Relaxed point defects in Te3Ba4BiLi (Pmmn)

Each is one defect in a periodic cell, named by the atoms that it adds and removes. Nearby atoms may have rearranged, and its site needn't be the most stable one. Unless it was free, the lattice is the bulk crystal's, which may come from another functional.

One Te vacancy (Ba32Bi8Li8Te23), relaxed in r2SCAN+rVV10:
71
Lattice="-9.899 0 8.5868 9.899 0 8.5868 0 16.9326 17.1736" pbc="T T T"
Ba 1.237 1.992 4.925
Te -1.225 0.05 6.429
Te 3.699 0.05 6.429
Li -1.24 4.224 6.444
Te -6.193 0.05 6.467
Bi -3.718 4.217 7.825
Bi 1.237 4.212 7.802
Ba -1.234 2.037 9.351
Ba 3.709 2.037 9.351
Ba -6.194 2.054 9.36
Ba -1.236 6.417 9.354
Te 1.237 8.513 10.732
Ba -1.242 10.464 12.219
Te -6.182 4.233 12.258
Te -1.235 4.227 12.26
Te 3.71 4.227 12.26
Te 8.657 4.233 12.258
Ba -3.71 1.987 13.546
Ba 1.237 1.988 13.547
Ba 6.185 1.987 13.546
Ba -3.71 6.475 13.549
Ba 6.185 6.475 13.549
Ba 1.237 6.474 13.55
Li -6.184 4.224 15.031
Li -1.237 4.231 15.033
Li 3.711 4.231 15.033
Te -6.186 8.412 15.035
Te -1.237 8.416 15.038
Te 3.712 8.416 15.038
Te -1.231 0.05 15.054
Bi -3.706 4.217 16.411
Bi 1.237 4.224 16.412
Ba -3.718 10.513 16.403
Ba 1.237 10.514 16.421
Ba 6.193 10.513 16.403
Ba 1.237 14.879 16.421
Ba -1.231 2.054 17.947
Ba -6.188 6.417 17.941
Ba -1.242 6.424 17.943
Ba 3.717 6.424 17.943
Bi -1.242 12.699 17.932
Bi 3.717 12.699 17.932
Te -3.717 8.513 19.313
Te 1.237 8.498 19.31
Te 6.191 8.513 19.313
Li -3.706 12.706 19.313
Li 6.181 12.706 19.313
Li 1.237 12.81 19.319
Ba -6.183 10.464 20.805
Ba -1.224 10.462 20.792
Ba 3.699 10.462 20.792
Ba -6.179 14.939 20.806
Ba -1.195 14.951 20.77
Ba 3.67 14.951 20.77
Ba 1.237 6.472 22.136
Te -8.662 12.706 22.098
Te -3.688 12.713 22.08
Te 1.237 12.684 22.099
Te 6.163 12.713 22.08
Te -1.238 8.412 23.622
Ba 1.237 10.508 24.997
Ba -3.702 14.883 24.983
Ba 1.237 14.88 24.99
Ba 6.176 14.883 24.983
Bi -1.237 12.703 26.536
Bi 3.712 12.703 26.536
Li 1.237 12.705 27.909
Te -3.727 16.883 27.894
Te 1.237 16.876 27.903
Te 6.201 16.883 27.894
Ba -1.245 14.939 29.393
